Relaxed structures from a DFT study of these cases:
- an O vacancy near the interface of amorphous SiO2 on amorphous InGaZnO4
- an O vacancy with added 2 F near the interface of amorphous SiO2 on amorphous InGaZnO4

They can include metastable forms and reference structures, such as a clean host or a free molecule. Learned potentials proposed many of the starting structures, and made any amorphous part.

A periodic cell (F2Ga20In20O149Si35Zn20), relaxed in r2SCAN:
246
Lattice="11 0 0 0 11 0 0 0 26.3236" pbc="T T T"
O 6.869 4.57 0.033
Si 9.303 10.098 0.095
O 4.737 10.326 0.06
O 7.611 9.989 0.164
O 9.746 0.578 0.393
O 6.705 1.92 0.414
O 1.537 7.516 0.521
Zn 8.84 2.176 0.613
O 4.618 3.791 0.567
Zn 0.451 5.819 0.56
Ga 6.271 0.181 0.72
O 2.154 2.541 0.717
O 2.092 10.461 0.821
In 5.388 5.83 0.941
O 9.552 6.076 0.977
O 6.628 7.501 1.161
O 9.987 9.081 1.188
In 8.626 7.596 1.906
Ga 0.919 8.76 1.906
Zn 2.996 3.913 1.98
O 9.043 3.322 2.142
In 1.926 1.049 2.198
O 1.076 4.788 2.176
O 6.072 10.8 2.485
O 4.298 5.447 2.695
Zn 4.645 9.395 2.707
Ga 10.693 3.671 2.833
O 2.732 8.49 2.829
O 5.981 2.893 3.14
O 10.966 7.529 3.1
O 0.423 2.05 3.242
O 0.74 10.269 3.16
O 3.544 10.96 3.329
O 3.125 2.56 3.436
Zn 7.856 2.593 3.444
O 8.149 8.558 3.671
Ga 5.561 4.556 3.793
Zn 3.666 7.03 3.773
Zn 7.482 10.336 3.808
O 7.024 5.671 3.916
Zn 0.829 5.962 3.884
In 5.08 1.229 4.007
O 8.567 0.918 4.144
Ga 2.275 9.879 4.143
O 5.14 8.255 4.284
O 10.38 4.599 4.47
In 10.654 0.665 4.602
In 9.959 8.236 4.799
Zn 6.851 7.436 4.886
O 2.418 6.176 4.963
Ga 2.587 2.225 5.186
O 6.268 10.918 5.266
O 1.741 0.583 5.383
In 8.421 4.973 5.391
O 7.333 3.188 5.506
O 4.783 4.621 5.462
O 2.583 9.051 5.71
O 10.13 10.008 5.754
O 4.29 1.897 5.894
O 8.62 6.976 5.864
Zn 5.118 9.365 5.961
O 0.204 7.13 6.135
O 10.156 1.944 6.227
O 1.887 3.595 6.245
In 7.984 1.244 6.272
Zn 10.911 3.737 6.268
Ga 3.166 4.999 6.302
Ga 1.927 7.558 6.549
Ga 5.672 3.52 6.707
O 6.248 7.971 6.957
O 9.509 4.812 7.304
In 2.087 10.539 7.269
O 6.215 1.877 7.52
O 3.058 6.415 7.466
Ga 9.992 6.702 7.503
O 4.283 10.153 7.521
O 6.644 4.898 7.646
Ga 4.606 0.969 7.688
Zn 9.983 9.976 7.695
O 7.957 10.7 7.8
O 4.052 3.937 7.919
Ga 7.488 8.868 7.982
O 2.839 1.317 8.197
O 9.229 8.25 8.223
O 1.645 8.681 8.227
Zn 10.517 1.769 8.254
Zn 5.558 6.554 8.268
O 0.373 0.065 8.378
O 8.636 2.233 8.352
Ga 2.484 3.064 8.55
Ga 8.013 3.982 8.579
O 0.651 3.334 8.825
O 0.329 6.248 8.8
Ga 7.113 1.219 9.178
In 2.262 7.03 9.437
O 4.4 7.586 9.508
O 5.226 0.632 9.558
Ga 10.759 4.764 9.674
O 6.907 8.872 9.732
Zn 5.029 3.936 9.827
In 4.857 9.564 9.777
O 6.8 3.095 9.89
O 8.882 4.988 9.928
Zn 1.063 9.733 10.018
O 3.294 3.074 10.308
O 5.952 5.651 10.394
O 7.77 0.49 10.746
O 3.16 5.711 10.76
O 3.011 10.212 10.782
O 10.435 10.401 10.79
In 8.535 9.514 10.924
In 3.471 1.187 11.127
Ga 7.591 5.403 11.197
F 9.574 7.58 11.2
O 1.491 8.121 11.177
Ga 4.66 6.647 11.335
O 9.694 2.463 11.429
O 0.445 4.957 11.377
Zn 2.272 4.191 11.556
Ga 10.669 0.935 11.793
In 7.612 2.283 11.804
O 1.377 1.665 11.941
O 5.483 2.059 12.131
O 4.792 8.403 12.09
F 7.429 6.832 12.324
In 0.304 6.896 12.4
Zn 10.341 3.861 12.59
O 7.524 4.227 12.585
In 2.766 8.983 12.768
O 7.669 9.371 12.837
O 4.576 5.633 13.117
O 3.547 0.906 13.296
O 9.983 0.029 13.353
O 2.44 4.122 13.501
O 2.209 6.838 13.473
Si 5.094 1.354 13.565
O 10.055 5.572 13.6
Ga 5.801 9.088 13.558
Zn 8.529 7.845 13.72
O 10.396 8.345 13.681
O 5.975 10.99 13.719
Zn 7.972 0.036 13.813
O 1.377 10.11 13.818
Si 3.117 5.567 13.93
O 8.182 1.939 14.03
In 1.845 2.02 14.005
In 5.984 4.224 13.996
O 10.799 2.708 14.112
Si 10.832 9.851 14.125
O 4.085 9.143 14.548
O 5.259 2.47 14.697
O 6.706 7.949 14.731
Si 9.418 2.49 14.945
Si 9.709 5.405 15.182
O 8.986 3.983 15.459
O 3.429 5.6 15.52
O 8.667 6.621 15.545
O 6.329 5.371 15.579
O 10.284 9.987 15.669
Si 7.023 6.765 15.794
O 2.104 1.958 15.98
O 0.039 5.543 16.077
Si 4.057 9.64 16.104
O 9.725 1.525 16.207
O 5.329 10.618 16.295
O 7.865 10.753 16.478
O 2.733 10.441 16.563
Si 9.474 10.986 16.644
Si 3.583 5.068 17.041
O 4.415 3.699 17.052
O 4.299 8.414 17.119
Si 2.458 0.947 17.153
Si 6.48 0.158 17.261
O 6.707 7.277 17.287
O 6.305 1.758 17.444
O 2.076 4.867 17.633
Si 0.568 5.446 17.597
O 3.767 1.39 18.028
Si 4.946 2.494 17.967
O 4.402 6.065 18.032
Si 5.249 7.437 17.981
O 1.251 0.898 18.23
O 0.567 6.955 18.207
O 9.907 10.736 18.169
O 10.556 4.527 18.474
O 6.428 10.468 18.728
Si 10.891 0.692 19.04
O 10.049 2.056 19.272
O 5.32 3.076 19.438
O 5.653 8.044 19.438
O 2.568 8.102 19.567
Si 1.122 7.369 19.658
Si 10.311 3.564 19.752
Si 5.813 9.595 19.935
O 4.286 9.973 20.348
O 3.091 4.006 20.447
O 0.119 8.387 20.421
O 0.217 0.023 20.463
O 1.303 6.025 20.528
O 0.624 3.514 20.683
Si 4.671 3.843 20.684
O 9.081 4.103 20.685
Si 3.28 8.813 20.848
O 5.239 5.353 20.873
Si 1.739 4.583 21.086
Si 0.548 9.693 21.298
O 6.679 9.802 21.274
O 3.984 7.645 21.743
O 2.114 9.548 21.69
O 4.926 3.007 22.044
Si 4.974 6.409 22.069
Si 8.79 3.962 22.271
O 6.432 6.976 22.426
O 7.512 3.019 22.525
O 1.881 4.756 22.682
O 10.774 9.773 22.692
Si 6.712 10.373 22.807
O 6.036 0.839 22.923
O 8.849 8.029 22.853
Si 6.08 2.439 23.016
O 10.13 3.431 23.001
O 8.489 5.403 23.01
O 8.294 10.599 23.128
Si 7.803 6.872 23.228
O 4.343 5.569 23.333
Si 9.394 9.459 23.417
O 6.039 9.363 23.85
Si 2.888 5.078 23.891
O 5.765 2.929 24.531
Si 10.543 3.447 24.572
O 2.338 6.362 24.733
O 0.713 2.362 24.819
O 2.942 3.708 24.769
O 7.533 6.911 24.838
O 9.684 9.408 24.999
O 2.969 0.939 25.123
O 2.817 9.107 25.079
O 10.883 4.939 25.165
O 9.107 3.182 25.323
Si 2.225 2.387 25.424
In 8.687 5.275 25.647
In 6.165 8.466 25.649
Si 2.737 7.596 25.71
Si 3.137 10.496 25.9
Si 5.931 3.241 26.109
O 4.289 7.299 26.19

A periodic cell (F2Ga20In20O149Si35Zn20), relaxed in r2SCAN:
246
Lattice="11 0 0 0 11 0 0 0 26.3236" pbc="T T T"
O 6.885 4.552 0.003
Si 9.325 10.09 0.097
O 4.756 10.302 0.084
O 7.633 9.983 0.166
O 9.776 0.562 0.425
O 6.73 1.903 0.425
O 1.561 7.489 0.525
Zn 8.848 2.153 0.628
O 4.651 3.767 0.592
Zn 0.471 5.797 0.585
Ga 6.293 0.163 0.741
O 2.17 2.519 0.74
O 2.092 10.436 0.803
In 5.432 5.812 0.949
O 9.57 6.036 1.016
O 6.697 7.466 1.163
O 10.012 9.054 1.171
Ga 0.92 8.757 1.9
Zn 3.013 3.903 1.977
In 8.683 7.584 1.956
In 1.894 1.022 2.195
O 9.059 3.25 2.192
O 1.079 4.767 2.209
O 6.08 10.803 2.504
O 4.315 5.431 2.688
Zn 4.625 9.412 2.711
O 2.671 8.483 2.849
Ga 10.697 3.649 2.876
O 10.92 7.531 3.112
O 0.737 10.31 3.115
O 6.018 2.885 3.178
O 3.502 10.951 3.301
O 0.484 2.07 3.356
O 3.181 2.577 3.448
Zn 7.872 2.502 3.482
Zn 3.645 7.016 3.723
O 8.172 8.564 3.729
Ga 5.565 4.548 3.805
O 7.039 5.656 3.945
Zn 0.785 5.962 3.899
Zn 7.39 10.305 3.947
In 5.024 1.238 3.982
O 8.578 0.844 4.221
O 5.135 8.213 4.215
Ga 2.228 9.878 4.168
O 10.346 4.587 4.497
In 10.667 0.623 4.652
O 2.404 6.187 4.944
Zn 6.817 7.427 4.879
In 9.952 8.235 4.857
Ga 2.586 2.283 5.172
O 6.051 10.887 5.256
O 1.828 0.618 5.381
In 8.384 4.962 5.432
O 4.793 4.658 5.474
O 7.3 3.144 5.584
O 2.736 9.023 5.699
O 10.926 9.81 5.721
O 4.303 1.994 5.936
O 8.588 6.991 5.944
Zn 4.945 9.316 5.935
O 0.175 7.016 6.149
O 10.18 1.908 6.276
O 1.893 3.622 6.277
Zn 10.903 3.719 6.283
Ga 3.174 5.039 6.29
In 7.974 1.257 6.361
Ga 1.891 7.564 6.489
Ga 5.629 3.475 6.719
O 8.389 10.259 6.725
O 6.166 7.949 6.934
In 2.011 10.537 7.222
O 9.467 4.747 7.301
O 2.993 6.426 7.467
Ga 9.942 6.665 7.54
Zn 10.142 9.81 7.547
O 6.184 1.755 7.632
O 6.643 4.851 7.639
O 4.203 10.206 7.564
Ga 4.504 1.02 7.661
Ga 7.533 8.935 7.667
O 4.054 3.954 7.932
O 2.749 1.344 8.22
O 1.566 8.664 8.161
Zn 10.477 1.718 8.29
Zn 5.609 6.516 8.285
O 9.177 8.232 8.317
O 0.343 0.02 8.426
O 8.557 2.051 8.423
Ga 2.438 3.127 8.487
Ga 7.99 3.884 8.56
O 0.598 3.322 8.786
O 0.254 6.24 8.846
O 6.897 9.983 9.12
In 2.199 7.057 9.399
Ga 6.84 1.225 9.46
O 4.456 7.636 9.462
In 4.734 9.64 9.639
Ga 10.722 4.715 9.688
O 4.972 0.755 9.751
O 6.74 3.11 9.873
Zn 4.974 3.955 9.901
O 8.854 4.915 9.879
Zn 0.916 9.701 9.986
O 3.203 3.128 10.286
F 7.413 7.622 10.315
O 5.916 5.637 10.426
O 3.135 5.798 10.721
In 8.3 9.623 10.685
O 2.836 10.131 10.695
O 10.238 10.356 10.725
In 3.145 1.155 10.933
Ga 7.7 5.838 11.046
O 7.699 0.698 11.066
O 1.321 8.089 11.154
O 9.773 2.576 11.338
Ga 4.64 6.695 11.294
O 0.473 4.966 11.352
Zn 2.317 4.28 11.551
Ga 10.529 0.921 11.705
In 7.743 2.771 11.769
F 9.128 6.931 11.84
O 1.253 1.581 11.887
O 4.74 8.457 12.019
O 5.693 2.534 12.311
O 7.557 4.751 12.542
In 0.319 6.829 12.48
Zn 10.545 3.826 12.632
O 7.569 9.311 12.621
In 2.699 8.994 12.701
O 3.602 1.104 13.02
O 4.532 5.683 13.086
Zn 7.886 0.231 13.234
O 9.897 0.057 13.282
O 5.944 0.093 13.523
Si 5.122 1.517 13.484
O 2.392 4.171 13.483
O 2.216 6.902 13.486
Ga 5.759 9.166 13.471
O 10.399 8.409 13.596
O 10.294 5.466 13.711
Zn 8.535 7.956 13.658
O 1.344 10.217 13.738
In 1.86 1.961 13.942
O 8.189 2.097 13.896
In 5.936 4.209 13.879
Si 3.103 5.6 13.93
O 10.822 2.624 14.119
Si 10.797 9.917 14.061
O 6.688 7.84 14.472
O 4.079 9.232 14.472
O 5.147 2.479 14.758
Si 9.403 2.499 14.916
Si 9.744 5.4 15.221
O 8.655 6.621 15.418
O 9.033 3.98 15.495
O 6.326 5.325 15.497
O 3.406 5.616 15.516
Si 7 6.734 15.645
O 10.282 10.014 15.607
O 2.15 2.006 15.91
Si 4.06 9.692 16.047
O 9.624 1.508 16.166
O 0.002 5.609 16.191
O 5.367 10.62 16.238
O 2.738 10.499 16.489
O 7.868 10.673 16.573
Si 9.457 10.967 16.62
Si 3.585 5.092 17.04
Si 2.486 1.002 17.096
O 4.427 3.737 17.071
O 6.661 7.354 17.094
O 4.247 8.448 17.053
Si 6.481 0.169 17.256
O 6.33 1.776 17.399
O 2.091 4.895 17.661
Si 0.571 5.447 17.677
Si 4.978 2.511 17.938
Si 5.247 7.489 17.884
O 3.8 1.404 17.978
O 4.421 6.112 17.989
O 9.992 10.718 18.116
O 1.276 0.986 18.167
O 0.544 6.942 18.307
O 10.595 4.478 18.534
O 6.349 10.546 18.748
Si 10.953 0.675 19.003
O 10.074 2.002 19.311
O 5.688 8.075 19.338
O 5.348 3.058 19.428
O 2.565 8.061 19.634
Si 10.343 3.507 19.799
Si 1.119 7.334 19.75
Si 5.799 9.6 19.922
O 3.117 3.991 20.443
O 4.276 9.937 20.377
O 0.354 10.97 20.392
O 0.123 8.347 20.523
O 1.302 5.978 20.599
O 0.657 3.453 20.731
Si 4.699 3.822 20.676
O 9.107 4.051 20.719
O 5.272 5.329 20.876
Si 3.293 8.774 20.903
Si 1.769 4.533 21.12
Si 0.586 9.687 21.324
O 6.674 9.768 21.266
O 4.036 7.612 21.767
O 2.136 9.496 21.768
O 4.95 2.988 22.039
Si 5.024 6.373 22.085
Si 8.814 3.932 22.305
O 6.485 6.944 22.424
O 7.529 3.001 22.57
O 1.94 4.691 22.713
O 10.765 9.865 22.68
Si 6.701 10.341 22.8
O 6.029 0.81 22.909
O 8.897 8.026 22.854
Si 6.088 2.409 23.023
O 10.153 3.4 23.034
O 8.538 5.388 23.026
O 8.278 10.584 23.127
Si 7.856 6.862 23.23
O 4.4 5.533 23.353
Si 9.406 9.475 23.411
Si 2.943 5.045 23.914
O 6.039 9.332 23.852
O 5.759 2.878 24.543
Si 10.575 3.434 24.602
O 2.391 6.337 24.741
O 0.747 2.348 24.841
O 2.987 3.687 24.81
O 7.584 6.911 24.84
O 9.707 9.425 24.99
O 3.003 0.921 25.139
O 2.853 9.078 25.084
O 10.916 4.93 25.181
Si 2.257 2.364 25.445
O 9.144 3.175 25.361
In 8.716 5.272 25.665
Si 2.77 7.572 25.724
In 6.206 8.449 25.662
Si 3.16 10.47 25.906
Si 5.949 3.216 26.111
O 4.322 7.286 26.221

A periodic cell (F2Ga20In20O149Si35Zn20, charge +2), relaxed in r2SCAN:
246
Lattice="11 0 0 0 11 0 0 0 26.3236" pbc="T T T"
O 6.878 4.551 0.032
Si 9.311 10.098 0.102
O 4.718 10.289 0.128
O 7.619 9.972 0.17
O 6.713 1.902 0.435
O 9.741 0.564 0.503
O 1.546 7.485 0.529
Zn 8.83 2.171 0.618
O 4.634 3.767 0.598
Zn 0.449 5.801 0.554
Ga 6.276 0.16 0.727
O 2.158 2.511 0.743
O 2.062 10.409 0.845
In 5.39 5.815 0.921
O 9.541 6.04 0.988
O 6.598 7.51 1.172
O 9.998 9.053 1.174
In 8.601 7.588 1.863
Ga 0.932 8.762 1.871
Zn 3.022 3.883 1.972
In 1.926 1.021 2.209
O 9.071 3.279 2.18
O 1.092 4.763 2.177
O 6.08 10.799 2.506
O 4.319 5.434 2.7
Zn 4.656 9.382 2.669
Ga 10.724 3.649 2.85
O 2.769 8.469 2.829
O 0.012 7.526 3.096
O 6.005 2.871 3.175
O 0.748 10.243 3.194
O 0.468 2.043 3.313
O 3.542 10.943 3.348
O 3.154 2.546 3.461
Zn 7.869 2.569 3.467
O 8.164 8.551 3.653
Ga 5.576 4.544 3.79
Zn 0.866 5.95 3.839
Zn 3.7 7.009 3.76
Zn 7.488 10.323 3.807
O 7.037 5.66 3.937
In 5.073 1.215 4.019
Ga 2.296 9.825 4.139
O 8.578 0.902 4.18
O 5.167 8.249 4.298
O 10.412 4.584 4.486
In 10.67 0.632 4.624
In 9.978 8.228 4.765
Zn 6.876 7.436 4.88
O 2.434 6.168 4.966
Ga 2.581 2.201 5.189
O 6.288 10.905 5.283
O 1.73 0.568 5.443
In 8.446 4.967 5.386
O 7.359 3.173 5.546
O 4.8 4.578 5.464
O 2.624 9.04 5.729
O 10.089 9.991 5.765
O 4.266 1.837 5.932
O 8.627 6.983 5.857
Zn 5.119 9.348 5.97
O 0.205 7.158 6.141
In 7.974 1.215 6.288
O 10.166 1.921 6.273
O 1.921 3.566 6.301
Zn 10.936 3.731 6.269
Ga 3.197 4.986 6.296
Ga 1.946 7.522 6.506
Ga 5.707 3.521 6.729
O 6.277 7.97 6.971
O 9.536 4.816 7.286
In 2.114 10.52 7.288
O 6.216 1.852 7.538
O 3.055 6.399 7.461
Ga 10.019 6.696 7.51
O 4.312 10.145 7.55
O 6.674 4.908 7.649
Ga 4.605 0.964 7.702
Zn 9.99 9.952 7.687
O 4.097 3.933 7.929
O 7.966 10.703 7.854
Ga 7.51 8.867 7.994
O 1.655 8.676 8.244
O 2.849 1.282 8.326
Zn 10.518 1.763 8.266
Zn 5.65 6.542 8.312
O 9.244 8.232 8.264
O 0.368 0.048 8.417
O 8.648 2.239 8.378
Ga 2.51 3.082 8.506
Ga 8.03 4 8.59
O 0.676 3.31 8.816
O 0.368 6.237 8.797
Ga 7.092 1.218 9.194
In 2.316 6.993 9.417
O 4.446 7.566 9.496
O 5.215 0.618 9.633
Ga 10.793 4.743 9.653
O 6.909 8.87 9.749
In 4.846 9.546 9.802
O 6.787 3.079 9.853
Zn 5.053 4.002 9.887
O 8.942 4.949 9.905
Zn 0.997 9.62 9.957
O 3.304 3.09 10.304
O 6.122 5.719 10.425
O 3.29 5.69 10.719
O 2.93 10.116 10.735
O 7.784 0.556 10.798
O 10.394 10.298 10.781
In 3.241 1.128 10.923
In 8.465 9.542 10.944
O 1.419 8.043 11.141
Ga 7.83 5.73 11.238
O 9.798 2.464 11.332
F 9.194 7.219 11.269
O 0.474 4.942 11.372
Ga 4.777 6.649 11.37
Zn 2.325 4.24 11.534
Ga 10.649 0.881 11.744
In 7.743 2.459 11.715
O 1.339 1.585 11.886
O 4.795 8.444 12.072
O 5.726 2.505 12.328
O 7.853 4.393 12.528
In 0.336 6.842 12.45
Zn 10.293 3.894 12.57
F 7.137 6.857 12.584
In 2.754 8.951 12.737
O 7.645 9.409 12.865
O 3.623 1.111 13.046
O 4.609 5.631 13.093
O 9.938 0.044 13.298
O 2.263 6.85 13.442
Si 5.13 1.507 13.513
O 2.448 4.151 13.469
O 10.33 8.374 13.535
O 5.958 0.101 13.579
O 10.151 5.572 13.643
Ga 5.772 9.149 13.573
O 1.342 10.103 13.736
Zn 7.933 0.137 13.755
In 6.131 4.224 13.839
Zn 8.469 7.895 13.795
In 1.874 2.068 13.922
Si 3.168 5.568 13.927
O 8.203 2.02 13.987
O 10.812 2.721 14.05
Si 10.796 9.854 14.057
O 4.07 9.233 14.509
O 5.216 2.548 14.731
O 6.679 8.088 14.839
Si 9.451 2.517 14.928
Si 9.724 5.433 15.208
O 6.322 5.4 15.434
O 9.024 3.998 15.468
O 3.423 5.615 15.515
O 8.64 6.647 15.478
O 10.239 9.96 15.592
Si 6.987 6.782 15.773
O 2.197 1.952 15.881
O 9.77 1.509 16.142
O 0.018 5.611 16.128
Si 4.077 9.679 16.093
O 5.345 10.671 16.241
O 7.869 10.79 16.456
O 2.743 10.454 16.564
Si 9.482 10.981 16.604
Si 3.564 5.079 17.043
Si 2.482 0.977 17.115
O 4.449 3.744 17.064
O 4.356 8.435 17.068
Si 6.483 0.187 17.249
O 6.689 7.168 17.301
O 6.318 1.786 17.436
O 2.058 4.832 17.609
Si 0.565 5.452 17.639
O 3.777 1.427 17.997
Si 4.966 2.527 17.974
O 4.332 6.106 18.038
Si 5.238 7.438 17.984
O 1.233 1 18.133
O 9.952 10.733 18.113
O 0.599 6.952 18.253
O 10.547 4.525 18.493
O 6.408 10.478 18.703
Si 10.913 0.71 18.995
O 10.039 2.046 19.267
O 5.655 8.062 19.423
O 5.333 3.086 19.451
O 2.587 8.095 19.612
Si 1.141 7.362 19.71
Si 10.304 3.553 19.767
Si 5.809 9.611 19.929
O 0.31 0.017 20.384
O 3.089 3.997 20.431
O 4.287 9.985 20.356
O 0.132 8.383 20.457
O 1.309 6.013 20.574
O 0.622 3.495 20.689
Si 4.668 3.856 20.691
O 9.079 4.092 20.706
O 5.223 5.371 20.879
Si 3.293 8.825 20.887
Si 1.743 4.557 21.098
Si 0.569 9.715 21.29
O 6.683 9.807 21.266
O 2.123 9.555 21.727
O 4.016 7.67 21.784
O 4.919 3.031 22.058
Si 4.984 6.414 22.092
Si 8.793 3.958 22.292
O 6.454 6.961 22.446
O 7.504 3.037 22.56
O 10.745 9.861 22.649
O 1.903 4.693 22.697
Si 6.69 10.379 22.801
O 6.014 0.845 22.9
O 8.87 8.048 22.88
Si 6.068 2.442 23.02
O 10.131 3.407 23.016
O 8.523 5.406 23.051
Si 7.829 6.881 23.242
O 8.264 10.611 23.15
O 4.352 5.567 23.354
Si 9.396 9.5 23.409
Si 2.902 5.046 23.9
O 6.004 9.378 23.851
O 5.751 2.897 24.55
Si 10.554 3.418 24.581
O 2.327 6.326 24.739
O 0.722 2.336 24.843
O 2.956 3.687 24.804
O 7.553 6.924 24.857
O 9.724 9.479 24.99
O 2.813 9.081 25.093
O 2.971 0.906 25.167
O 10.882 4.915 25.176
O 9.12 3.154 25.342
Si 2.234 2.362 25.444
In 8.693 5.26 25.622
In 6.153 8.453 25.629
Si 2.736 7.562 25.703
Si 3.126 10.458 25.925
Si 5.937 3.219 26.116
O 4.291 7.271 26.176

A periodic cell (F2Ga20In20O149Si35Zn20), relaxed in r2SCAN:
246
Lattice="11 0 0 0 11 0 0 0 26.3236" pbc="T T T"
O 6.877 4.555 0.024
O 4.753 10.308 0.05
Si 9.318 10.085 0.104
O 7.625 9.976 0.166
O 9.761 0.56 0.43
O 6.718 1.901 0.414
O 1.544 7.492 0.523
Zn 8.84 2.157 0.622
O 4.632 3.768 0.576
Zn 0.45 5.795 0.587
Ga 6.282 0.163 0.725
O 2.156 2.521 0.724
O 2.107 10.446 0.813
In 5.399 5.815 0.937
O 9.546 6.041 0.996
O 6.641 7.486 1.159
O 9.997 9.049 1.183
In 8.634 7.58 1.915
Ga 0.921 8.73 1.911
Zn 2.998 3.893 1.979
In 1.908 1.02 2.197
O 9.045 3.251 2.188
O 1.067 4.752 2.197
O 6.065 10.782 2.486
O 4.306 5.421 2.688
Zn 4.631 9.379 2.707
O 2.721 8.465 2.835
Ga 10.689 3.635 2.867
O 10.966 7.49 3.098
O 0.743 10.257 3.14
O 6.002 2.856 3.153
O 0.451 2.033 3.313
O 3.526 10.937 3.323
O 3.141 2.543 3.433
Zn 7.866 2.521 3.498
O 8.168 8.551 3.686
Ga 5.565 4.523 3.786
Zn 3.668 7.003 3.76
O 7.026 5.64 3.924
Zn 0.814 5.922 3.912
Zn 7.425 10.299 3.85
In 5.05 1.213 4.001
O 8.57 0.837 4.221
Ga 2.26 9.856 4.153
O 5.143 8.226 4.267
O 10.364 4.555 4.5
In 10.656 0.621 4.642
In 9.97 8.187 4.807
Zn 6.843 7.412 4.88
O 2.428 6.149 4.952
Ga 2.564 2.223 5.168
O 6.187 10.892 5.271
O 1.76 0.566 5.385
O 4.776 4.587 5.449
In 8.399 4.955 5.415
O 7.319 3.145 5.541
O 2.635 9.022 5.712
O 10.517 9.874 5.778
O 4.266 1.896 5.9
O 8.604 6.973 5.872
Zn 5.06 9.324 5.966
O 0.214 7.027 6.124
In 7.959 1.228 6.339
O 10.144 1.876 6.294
O 1.879 3.577 6.26
Zn 10.892 3.676 6.308
Ga 3.171 4.985 6.298
Ga 1.922 7.532 6.533
Ga 5.653 3.505 6.718
O 6.223 7.934 6.945
O 9.493 4.782 7.297
In 2.001 10.499 7.253
O 3.065 6.404 7.454
Ga 10.036 6.634 7.528
Ga 4.515 0.963 7.641
O 6.15 1.821 7.555
O 6.645 4.898 7.603
O 4.257 10.14 7.554
O 8.122 10.525 7.555
Zn 10.02 9.869 7.662
O 4.032 3.918 7.911
Ga 7.529 8.802 7.901
O 2.762 1.28 8.184
O 1.616 8.63 8.207
Zn 10.414 1.696 8.328
Zn 5.642 6.569 8.327
O 9.243 8.139 8.287
O 8.526 2.217 8.399
O 0.332 0.008 8.464
Ga 2.44 3.044 8.496
Ga 7.988 4.017 8.592
O 0.603 3.269 8.785
O 0.391 6.169 8.801
Ga 6.859 1.44 9.305
In 2.321 6.967 9.424
O 4.4 7.613 9.51
O 5.068 0.692 9.641
O 6.871 8.98 9.636
Ga 10.784 4.695 9.678
In 4.788 9.597 9.717
O 6.67 3.237 9.886
Zn 4.908 4.131 9.871
O 8.939 4.905 9.923
Zn 0.971 9.635 9.986
O 3.204 3.039 10.275
O 6.188 5.875 10.349
O 3.433 5.595 10.639
O 7.664 0.649 10.753
O 2.901 10.129 10.753
O 10.346 10.302 10.842
In 8.374 9.689 10.861
In 3.25 1.131 11.022
O 1.434 8.007 11.127
Ga 7.834 5.737 11.244
Ga 4.822 6.705 11.348
F 9.246 7.12 11.341
O 9.78 2.451 11.374
O 0.521 4.936 11.366
Zn 2.361 4.245 11.542
Ga 10.639 0.876 11.802
In 7.729 2.507 11.766
O 1.332 1.567 11.961
O 4.792 8.469 12.082
O 5.695 2.453 12.304
In 0.31 6.843 12.435
Zn 10.391 3.855 12.582
O 7.769 4.433 12.554
F 7.105 6.895 12.569
In 2.755 8.941 12.729
O 7.636 9.449 12.791
O 3.626 1.106 13.129
O 4.606 5.659 13.081
O 9.963 0.053 13.381
O 2.252 6.845 13.434
O 2.472 4.15 13.478
O 5.969 0.113 13.639
Si 5.151 1.528 13.553
O 10.165 5.543 13.639
O 10.346 8.364 13.577
Ga 5.788 9.184 13.559
Zn 8.467 7.922 13.701
Zn 7.945 0.141 13.773
O 1.364 10.07 13.771
In 6.085 4.224 13.874
Si 3.173 5.581 13.918
O 8.226 2.037 14.004
In 1.89 2.065 13.98
O 10.844 2.731 14.112
Si 10.816 9.84 14.096
O 4.08 9.227 14.518
O 5.24 2.55 14.779
O 6.721 8.146 14.827
Si 9.464 2.527 14.952
Si 9.725 5.439 15.196
O 6.304 5.466 15.427
O 9.037 4.007 15.504
O 3.427 5.625 15.512
O 8.655 6.658 15.462
O 10.287 9.952 15.648
Si 7.012 6.83 15.747
O 2.145 1.964 15.95
O 0.026 5.629 16.12
Si 4.087 9.683 16.089
O 9.768 1.515 16.175
O 5.354 10.672 16.265
O 7.887 10.782 16.471
O 2.757 10.46 16.573
Si 9.501 10.981 16.62
Si 3.585 5.096 17.037
Si 2.49 0.974 17.143
O 4.439 3.746 17.078
O 4.358 8.445 17.079
Si 6.502 0.191 17.25
O 6.724 7.221 17.285
O 6.338 1.789 17.447
O 2.077 4.877 17.621
Si 0.575 5.474 17.624
O 3.797 1.42 18.015
Si 4.976 2.526 17.963
O 4.375 6.113 18.029
Si 5.27 7.451 17.965
O 9.952 10.738 18.141
O 1.276 0.945 18.214
O 0.591 6.973 18.249
O 10.568 4.541 18.491
O 6.436 10.487 18.712
Si 10.921 0.702 19.022
O 10.065 2.057 19.267
O 5.352 3.087 19.444
O 5.673 8.064 19.42
O 2.595 8.118 19.594
Si 1.155 7.375 19.696
Si 10.323 3.564 19.758
Si 5.834 9.611 19.924
O 0.257 0.021 20.439
O 3.104 3.984 20.439
O 4.312 9.99 20.357
O 0.149 8.384 20.466
O 1.346 6.024 20.552
O 0.634 3.514 20.691
Si 4.685 3.847 20.684
O 9.093 4.094 20.695
O 5.231 5.365 20.873
Si 3.308 8.833 20.871
Si 1.762 4.57 21.091
Si 0.577 9.711 21.309
O 6.707 9.806 21.262
O 2.143 9.573 21.71
O 4.016 7.667 21.765
O 4.942 3.016 22.047
Si 4.991 6.415 22.079
Si 8.806 3.958 22.282
O 6.459 6.965 22.424
O 7.525 3.021 22.541
O 1.911 4.726 22.688
O 10.788 9.811 22.693
Si 6.726 10.37 22.799
O 6.045 0.834 22.909
O 8.874 8.036 22.858
Si 6.09 2.434 23.016
O 10.142 3.421 23.013
O 8.518 5.404 23.019
O 8.305 10.604 23.13
Si 7.829 6.875 23.23
O 4.363 5.571 23.343
Si 9.412 9.472 23.419
O 6.057 9.355 23.841
Si 2.91 5.065 23.898
O 5.769 2.907 24.535
Si 10.557 3.435 24.584
O 2.348 6.349 24.731
O 0.73 2.351 24.822
O 2.96 3.7 24.785
O 7.555 6.912 24.839
O 9.706 9.42 24.999
O 2.987 0.929 25.124
O 2.827 9.09 25.078
O 10.895 4.928 25.177
O 9.125 3.167 25.34
Si 2.24 2.374 25.43
In 8.697 5.265 25.645
In 6.175 8.458 25.647
Si 2.744 7.58 25.712
Si 3.151 10.482 25.895
Si 5.941 3.222 26.111
O 4.298 7.285 26.193
